Relaxed structures: amorphous Hf57Si35Mg8 oxide

A learned potential made each cell by melting and quenching, and DFT then relaxed it at 0 K.

A cell of the glass, with its volume free (Hf20Mg3O67Si12), relaxed in r2SCAN+rVV10:
102
Lattice="10.9175 0 0 0 10.9175 0 0 0 10.9175" pbc="T T T"
O 6.229 1.067 0.173
O 10.232 3.024 0.419
Si 10.558 4.577 0.413
Si 6.588 4.117 0.497
O 9.195 5.529 0.542
Hf 9.484 7.632 0.552
Hf 6.116 7.621 0.713
Si 2.054 8.311 0.722
O 4.499 6.376 0.828
O 5.128 3.687 1.053
O 0.487 8.581 1.205
O 6.093 9.644 1.205
O 0.779 0.523 1.269
O 3.881 0.745 1.288
O 2.05 6.754 1.26
Hf 7.727 0.009 1.455
O 9.024 9.445 1.512
O 3.048 9.159 1.669
O 7.51 3.845 1.803
Hf 3.442 5.11 1.834
O 0.248 4.915 1.903
O 9.311 0.809 2.489
O 7.197 6.433 2.456
Hf 10.754 10.007 2.542
Hf 2.162 1.415 2.574
O 9.786 7.007 2.617
Hf 8.871 5.093 2.697
Hf 4.563 9.864 2.655
O 5.309 7.901 2.768
O 3.173 3.219 2.936
Mg 5.252 3.231 2.931
Hf 0.831 6.81 3.004
O 6.424 0.368 3.13
O 5.05 5.174 3.251
O 2.464 5.715 3.508
Si 5.899 6.538 3.493
O 9.208 3.29 3.703
O 3.373 0.341 3.768
O 0.853 2.625 3.756
O 1.2 8.636 3.814
O 0.942 0.282 3.861
Hf 10.048 1.508 4.197
O 9.732 10.116 4.345
Si 6.59 0.991 4.631
O 6.03 2.562 4.56
Hf 1.866 4.139 4.605
O 4.042 9.042 4.578
O 8.277 5.376 4.744
O 0.298 5.544 4.687
O 7.466 9.134 5.036
O 8.112 1.363 5.123
O 5.933 6.809 5.091
Hf 2.248 9.951 5.071
Hf 7.824 3.492 5.312
Si 8.996 9.256 5.5
O 5.791 0.068 5.682
O 9.591 7.772 5.705
Hf 5.688 8.695 5.701
O 3.389 4.676 5.857
Hf 9.798 5.911 6.1
O 10.646 1.309 6.4
O 9.538 3.678 6.394
O 0.83 9.879 6.462
O 1.144 3.589 6.573
O 9.175 10.074 6.908
O 6.831 3.777 6.965
Hf 4.775 3.864 7.007
O 3.354 10.066 7.023
O 4.311 1.983 7.067
Si 10.733 2.823 7.127
Si 10.634 10.712 7.258
Mg 2.147 5.321 7.405
O 0.433 6.189 7.507
Hf 5.097 0.304 7.613
O 5.557 9.053 7.61
O 9.034 5.752 8.168
O 5.465 5.284 8.284
O 3.165 6.846 8.279
O 6.779 1.072 8.499
O 3.218 4.072 8.501
O 10.417 2.646 8.666
Mg 7.333 4.885 8.718
Hf 3.649 8.768 8.679
O 10.871 0.027 8.819
Si 10.47 6.174 8.888
O 4.391 10.666 9.595
Hf 4.287 5.899 9.707
O 10.413 7.531 9.724
Si 7.299 1.591 9.905
Si 2.95 3.18 9.851
O 0.272 5.077 9.9
O 4.989 7.827 9.89
O 4.289 2.262 9.958
O 1.755 2.181 10.116
O 7.226 3.228 10.086
O 2.268 8.689 10.119
Hf 10.83 1.43 10.288
O 8.611 0.9 10.606
O 6.503 5.525 10.599
O 7.779 7.925 10.684
Si 4.588 0.878 10.76
O 2.925 4.476 10.85

A cell of the glass, with its volume free (Hf19Mg3O65Si12), relaxed in r2SCAN+rVV10:
99
Lattice="10.7438 0 0 0 10.7438 0 0 0 10.7438" pbc="T T T"
O 10.436 2.054 0.224
O 8.289 0.269 0.32
Si 9.153 2.991 0.319
Mg 1.989 10.195 0.403
O 3.616 4.391 0.525
O 5.798 1.19 0.602
Si 0.218 5.287 0.58
O 10.589 6.886 0.63
Hf 4.931 9.822 0.689
O 9.503 4.525 0.818
O 0.202 9.727 0.934
O 3.431 0.528 0.971
Hf 4.081 2.449 1.04
Hf 5.244 5.525 1.128
O 5.876 7.69 1.067
Si 7.302 1.099 1.24
O 8.47 8.097 1.423
O 8.103 2.543 1.549
O 1.172 4.84 1.778
O 5.568 3.605 2.011
Si 7.117 7.469 2.113
O 7.124 5.822 2.18
Hf 0.024 8.182 2.235
O 4.116 6.289 2.611
O 7.023 0.393 2.681
Mg 8.154 4.244 2.697
O 4.8 9.646 2.675
O 3.372 2.97 2.943
O 1.837 7.674 2.876
O 1.197 1.769 3.165
O 9.602 0.942 3.367
Hf 1.473 3.741 3.369
Si 2.987 6.78 3.617
O 9.843 7.15 3.61
O 6.744 7.946 3.635
O 9.986 4.491 3.803
Si 0.298 0.765 3.996
Hf 5.187 3.067 4.049
O 7.197 3.231 4.082
O 0.639 9.86 4.102
Hf 6.01 9.793 4.171
Hf 7.944 1.371 4.3
O 2.329 5.45 4.356
Si 9.557 5.875 4.548
O 5.782 1.105 4.845
Mg 6.034 6.433 4.86
O 3.852 7.551 4.857
O 4.908 4.823 4.958
O 7.986 5.892 5.036
O 7.9 10.162 4.984
O 1.532 3.415 5.43
O 0.332 1.143 5.619
Si 1.076 9.399 5.668
O 4.066 2.587 5.82
O 2.589 10.041 5.889
O 10.188 6.229 6.026
O 1.752 7.895 6.029
O 5.054 9.344 5.986
Hf 3.248 4.399 6.084
Si 3.503 8.644 6.109
O 8.295 1.53 6.221
Si 0.684 2.502 6.481
O 10.534 9.378 6.609
Hf 5.302 1.267 6.94
O 6.073 6.534 6.931
O 7.868 8.469 6.905
Hf 8.686 10.32 6.941
O 10.201 3.358 7.003
Hf 8.303 6.532 7.045
O 2 5.338 7.491
Hf 0.733 6.804 7.514
O 6.686 10.628 7.574
O 1.728 2.249 7.691
O 6.315 2.79 7.697
O 7.965 4.7 7.697
Hf 8.487 2.734 7.819
O 3.855 8.262 7.777
O 4.152 4.294 7.918
Hf 6.085 8.639 7.942
O 3.831 0.724 8.175
O 9.493 0.958 8.329
Hf 6.049 4.869 8.274
O 9.768 6.694 8.554
Si 2.486 1.348 8.822
O 1.546 7.93 8.93
O 7.266 7.122 9.021
O 9.218 9.308 9.201
Si 3.107 7.891 9.277
Hf 2.793 4.586 9.444
O 1.423 0.325 9.496
O 3.687 6.443 9.699
O 5.816 9.348 9.715
O 8.259 2.992 9.766
O 2.978 2.507 9.893
O 0.876 4.936 9.901
Hf 10.065 0.218 10.128
Hf 8.831 7.673 10.087
O 6.051 4.886 10.172
O 3.316 8.904 10.533

A cell of the glass, with its volume free (Hf19Mg3O65Si12), relaxed in r2SCAN+rVV10:
99
Lattice="10.9915 0 0 0 10.9915 0 0 0 10.9915" pbc="T T T"
Si 0.197 4.364 0.122
O 1.883 7.659 0.067
O 0.151 2.772 0.205
O 6.393 1.973 0.356
O 10.359 10.842 0.446
O 7.505 10.571 0.533
O 4.519 3.553 1.244
O 0.497 5.393 1.326
O 6.157 6.299 1.369
O 0.161 8.779 1.5
O 5.599 9.243 1.523
O 3.17 0.759 1.563
O 3.264 5.926 1.896
Hf 1.468 7.113 1.912
Mg 4.577 7.583 1.92
Si 10.641 10.313 1.938
Si 3.707 4.448 2.329
O 7.423 3.922 2.371
Hf 6.049 2.591 2.538
O 9.124 6.312 2.482
O 2.869 8.504 2.485
Hf 7.212 9.921 2.523
O 0.648 0.219 2.824
O 9.311 9.823 2.805
O 2.365 3.612 2.926
O 7.088 0.891 2.975
Hf 7.277 5.772 2.975
Hf 2.367 1.247 3.259
O 4.941 4.54 3.438
O 7.492 8.079 3.469
Hf 9.583 7.795 3.558
O 4.288 1.944 3.738
O 0.589 7.688 3.796
O 4.848 7.569 3.905
Hf 3.137 8.639 4.449
Si 1.769 3.872 4.523
O 6.657 2.528 4.589
O 6.846 10.207 4.579
O 1.116 2.367 4.735
O 2.729 10.834 4.718
Si 7.155 0.889 4.823
O 0.654 4.956 4.768
O 6.643 6.103 4.834
O 2.754 6.628 4.904
O 8.758 0.997 5.211
Hf 4.582 5.737 5.161
O 3.161 4.051 5.326
O 9.492 6.674 5.296
Hf 6.303 8.249 5.303
Hf 4.877 2.694 5.61
Hf 0.821 6.762 5.755
O 4.583 9.284 5.788
Hf 10.449 1.612 5.994
O 6.099 0.923 6.226
O 2.006 8.553 6.193
Si 2.542 0.342 6.301
O 0.904 0.278 6.441
O 5.307 4.385 6.534
O 3.466 1.642 6.563
O 7.785 8.268 6.624
O 5.012 7.03 6.7
Si 9.105 7.383 6.761
O 10.488 8.219 6.786
Mg 0.645 9.561 7.443
O 1.061 5.966 7.528
Hf 3.679 8.458 7.6
O 3.161 10.533 7.578
O 9.972 1.925 7.747
Hf 5.163 0.371 7.913
O 8.976 6.348 8.021
Mg 4.918 5.498 8.134
O 5.244 9.385 8.468
O 5.434 2.166 8.656
O 1.292 2.391 8.659
O 3.574 6.778 8.761
O 1.783 8.63 8.768
O 3.667 4.072 8.9
O 10.671 10.401 8.935
O 6.783 0.125 9.312
Hf 1.711 6.612 9.273
Si 2.333 3.308 9.396
Si 9.413 6.356 9.597
Hf 10.69 1.344 9.655
O 10.56 7.484 9.811
O 5.993 5.061 9.91
O 10.035 4.941 10.091
O 8.787 1.715 10.184
Hf 5.12 3.236 10.216
O 1.616 4.609 10.172
O 5.707 7.658 10.287
O 4.31 10.933 10.32
O 1.665 0.079 10.443
O 3.162 2.274 10.449
Hf 0.542 9.291 10.392
O 8.094 6.632 10.509
Hf 5.835 9.628 10.485
Si 7.482 0.95 10.573
Si 6.518 6.371 10.761
Si 3.032 0.69 10.962

A cell of the glass, with its volume free (Hf20Mg3O67Si12), relaxed in r2SCAN+rVV10:
102
Lattice="10.8177 0 0 0 10.8177 0 0 0 10.8177" pbc="T T T"
O 6.545 5.737 0.145
Hf 10.551 8.01 0.274
O 1.515 8.453 0.259
Hf 0.18 1.152 0.731
O 5.884 1.045 0.763
O 2.591 6.032 0.819
O 2.089 1.478 0.902
O 4.519 7.811 0.889
O 0.724 3.849 1.239
Hf 5.069 9.944 1.156
O 10.772 6.161 1.31
O 7.844 10.165 1.319
Si 1.33 5.297 1.577
O 9.439 2.131 1.684
O 7.519 3.933 1.7
O 7.212 7.674 1.67
Hf 9.531 4.291 1.769
Si 3.689 6.721 1.829
O 3.355 10.273 1.932
O 9.772 8.483 2.115
Si 8.199 8.854 2.213
Hf 6.357 2.468 2.324
O 4.615 5.472 2.329
Hf 6.719 5.768 2.311
Hf 2.609 1.068 2.727
O 4.339 2.327 2.71
O 0.512 0.84 2.869
O 1.896 5.323 3.126
O 5.617 9.816 3.099
O 8.579 5.621 3.17
O 3.272 7.513 3.208
O 7.515 1.412 3.513
O 10.041 3.625 3.648
Hf 9.641 1.679 3.725
O 6.052 4.011 3.691
O 8.11 9.214 3.793
Hf 3.986 4.036 3.965
O 6.103 7.001 4.05
O 2.318 2.787 4.224
Hf 4.631 8.622 4.345
Mg 6.925 10.619 4.429
O 1.049 8.638 4.535
O 3.213 10.327 4.506
O 10.479 6.67 4.592
Hf 1.716 6.528 4.778
Hf 9.76 8.571 4.836
Hf 9.431 5.003 5.042
O 9.796 10.754 5.02
O 3.429 5.496 5.316
Si 2.136 9.508 5.391
O 0.286 1.915 5.545
Si 1.401 3.136 5.542
O 0.675 4.589 5.464
Si 6.773 6.701 5.527
O 8.551 2.812 5.602
O 4.717 3.005 5.629
Mg 6.606 3.509 5.584
O 7.443 5.231 5.646
O 6.004 9.313 5.654
O 8.101 7.59 5.869
O 3.101 8.221 5.864
Si 10.748 0.441 6.285
O 1.316 10.443 6.412
O 6.935 0.608 6.471
O 5.518 6.874 6.504
O 10.093 8.786 6.767
O 2.242 3.175 6.88
O 9.829 5.884 7.093
Si 6.383 9.998 7.071
O 1.699 6.441 7.168
Hf 3.82 6.322 7.341
Hf 8.233 1.943 7.366
Hf 4.057 2.788 7.486
O 9.851 0.757 7.57
O 6.609 3.263 7.717
O 3.045 0.976 7.864
Hf 8.916 7.673 7.883
O 5.005 10.051 7.869
Si 0.381 5.985 8.007
O 7.543 9.333 8.004
O 4.187 4.637 8.195
O 9.035 3.555 8.34
O 7.266 6.383 8.535
Si 4.031 0.152 8.788
O 0.596 4.636 8.891
O 10.684 7.153 9.044
O 4.396 7.332 9.032
O 4.954 1.517 9.139
Hf 7.346 4.508 9.287
O 7.542 1.123 9.411
Si 10.224 3.701 9.473
O 10.675 2.265 9.941
Hf 6.224 7.42 9.997
O 8.588 8.139 9.977
Si 6.198 1.737 10.13
O 3.726 10.16 10.122
Mg 3.137 8.306 10.202
Hf 8.195 10.108 10.159
O 6.242 9.393 10.334
O 6.297 3.272 10.466
O 9.172 4.51 10.485
O 10.152 10.249 10.72

A cell of the glass, with its volume free (Hf19Mg3O65Si12), relaxed in r2SCAN+rVV10:
99
Lattice="10.845 0 0 0 10.845 0 0 0 10.845" pbc="T T T"
O 3.981 4.032 0.213
O 1.303 4.348 0.163
Hf 10.38 7.619 0.219
O 5.528 1.568 0.31
O 2.432 1.979 0.465
Hf 5.793 8.561 0.739
O 8.05 1.387 0.794
Si 2.566 3.528 0.824
O 3.232 10.293 0.792
O 9.05 6.152 1.022
O 9.453 9.136 1.025
O 0.828 6.583 1.441
O 7.106 9.948 1.552
O 6.128 6.951 1.715
Hf 10.339 4.797 1.851
O 10.499 2.865 2.086
Mg 6.434 0.927 2.228
O 2.605 3.754 2.412
O 4.605 8.984 2.39
Si 3.657 10.324 2.383
O 4.437 0.861 2.737
O 6.221 2.823 2.673
O 10.009 0.29 2.896
Hf 8.678 9.698 2.896
Si 1.401 6.778 2.98
Hf 4.248 2.988 3.245
O 8.782 4.834 3.166
O 2.98 6.662 3.15
Si 10.239 1.848 3.301
Hf 5.013 6.888 3.389
O 2.506 10.214 3.529
O 0.303 5.709 3.613
O 0.875 8.216 3.559
O 5.108 4.831 3.697
O 7.397 0.138 3.911
Hf 7.063 4.127 3.934
O 8.785 2.342 3.996
O 9.033 8.109 3.954
O 0.62 1.955 4.343
O 6.98 6.402 4.328
Si 1.523 9.366 4.485
Hf 9.272 6.181 4.705
O 5.124 8.254 4.869
Si 7.894 1.31 4.953
O 3.883 2.79 5.108
O 6.627 2.303 5.299
O 0.474 10.256 5.324
O 7.958 4.557 5.729
O 2.446 8.624 5.661
Hf 6.804 7.753 5.908
O 8.926 0.771 6.059
Hf 1.336 1.418 6.08
O 10.502 5.323 6.156
Mg 4.23 9.718 6.172
O 3.114 0.638 6.334
O 8.72 7.178 6.366
O 7.692 9.475 6.458
Hf 4.892 2.062 6.628
O 2.013 6.134 6.6
O 1.521 3.351 6.652
O 5.637 0.273 6.764
Hf 9.689 9.86 6.804
Si 1.02 4.846 6.873
Si 1.834 7.722 6.927
Si 7.202 4.788 7.133
O 6.257 6.154 7.094
O 0.294 8.145 7.214
O 5.52 8.55 7.425
O 6.111 3.639 7.543
O 0.2 0.528 7.626
Mg 9.841 6.451 7.746
O 2.945 8.1 8.078
O 8.376 4.974 8.226
Hf 6.673 10.114 8.188
O 0.542 5.014 8.501
O 3.898 5.354 8.46
O 4.22 2.367 8.628
Hf 4.868 7.015 8.594
O 8.858 9.949 8.598
Si 0.568 0.873 9.2
O 0.667 2.495 9.192
O 2.061 0.209 9.321
O 7.252 0.99 9.293
O 4.599 10.316 9.293
Hf 5.053 4.118 9.415
O 9.31 6.998 9.52
Si 0.331 3.952 9.737
O 6.172 5.949 9.764
Hf 2.803 9.177 9.875
O 6.966 9.051 9.978
Hf 3.833 1.117 10.16
Hf 8.117 5.44 10.187
O 1.052 8.431 10.168
O 10.385 0.383 10.297
O 6.984 3.572 10.294
O 4.269 7.846 10.382
O 9.766 4.163 10.497
Si 6.996 1.98 10.574
Hf 8.566 10.492 10.577
